Relaxed crystal structures

LaPtTe (P63/mmc), relaxed in r2SCAN+rVV10:
{"group": "P6_3/mmc", "cell": {"a": 4.572, "c": 16.789}, "sites": [["La", "2a", 0, 0, 0], ["La", "2b", 0, 0, 0.25], ["Pt", "4f", "1/3", "2/3", 0.1609], ["Te", "4f", "2/3", "1/3", 0.1131]]}

LaPtTe (Pnma), relaxed in r2SCAN+rVV10:
{"group": "Pnma", "cell": {"a": 6.768, "b": 4.063, "c": 11.387}, "sites": [["La", "4c", 0.2946, 0.25, 0.6262], ["Pt", "4c", 0.8822, 0.25, 0.5456], ["Te", "4c", 0.3312, 0.25, 0.3397]]}

AcAsTe (Pnma), relaxed in r2SCAN+rVV10:
{"group": "Pnma", "cell": {"a": 8.173, "b": 4.282, "c": 10.648}, "sites": [["Ac", "4c", 0.2792, 0.25, 0.6554], ["As", "4c", 0.9155, 0.25, 0.5375], ["Te", "4c", 0.4052, 0.25, 0.3495]]}

AcSbTe (Pnma), relaxed in r2SCAN+rVV10:
{"group": "Pnma", "cell": {"a": 19.907, "b": 4.495, "c": 4.572}, "sites": [["Ac", "4c", 0.1401, 0.25, 0.7298], ["Sb", "4c", 0.002, 0.25, 0.2099], ["Te", "4c", 0.3131, 0.25, 0.7312]]}

AcSbTe (Pnma), relaxed in r2SCAN+rVV10:
{"group": "Pnma", "cell": {"a": 8.346, "b": 4.466, "c": 10.976}, "sites": [["Ac", "4c", 0.2896, 0.25, 0.6561], ["Sb", "4c", 0.9009, 0.25, 0.5413], ["Te", "4c", 0.4061, 0.25, 0.3447]]}

ThGeTe (Pnma), relaxed in r2SCAN+rVV10:
{"group": "Pnma", "cell": {"a": 18.218, "b": 4.19, "c": 4.293}, "sites": [["Th", "4c", 0.1247, 0.25, 0.7135], ["Ge", "4c", 0.0019, 0.25, 0.1949], ["Te", "4c", 0.3121, 0.25, 0.7138]]}

LaAsTe (P21/m), relaxed in r2SCAN+rVV10:
{"group": "P2_1/m", "cell": {"a": 6.116, "b": 6.077, "c": 9.397, "beta": 91.08}, "sites": [["La", "2e", 0.9896, 0.75, 0.2731], ["La", "2e", 0.4928, 0.25, 0.255], ["As", "4f", 0.2012, 0.9581, 0.006], ["Te", "2e", 1.0027, 0.75, 0.6286], ["Te", "2e", 0.5047, 0.25, 0.6258]]}
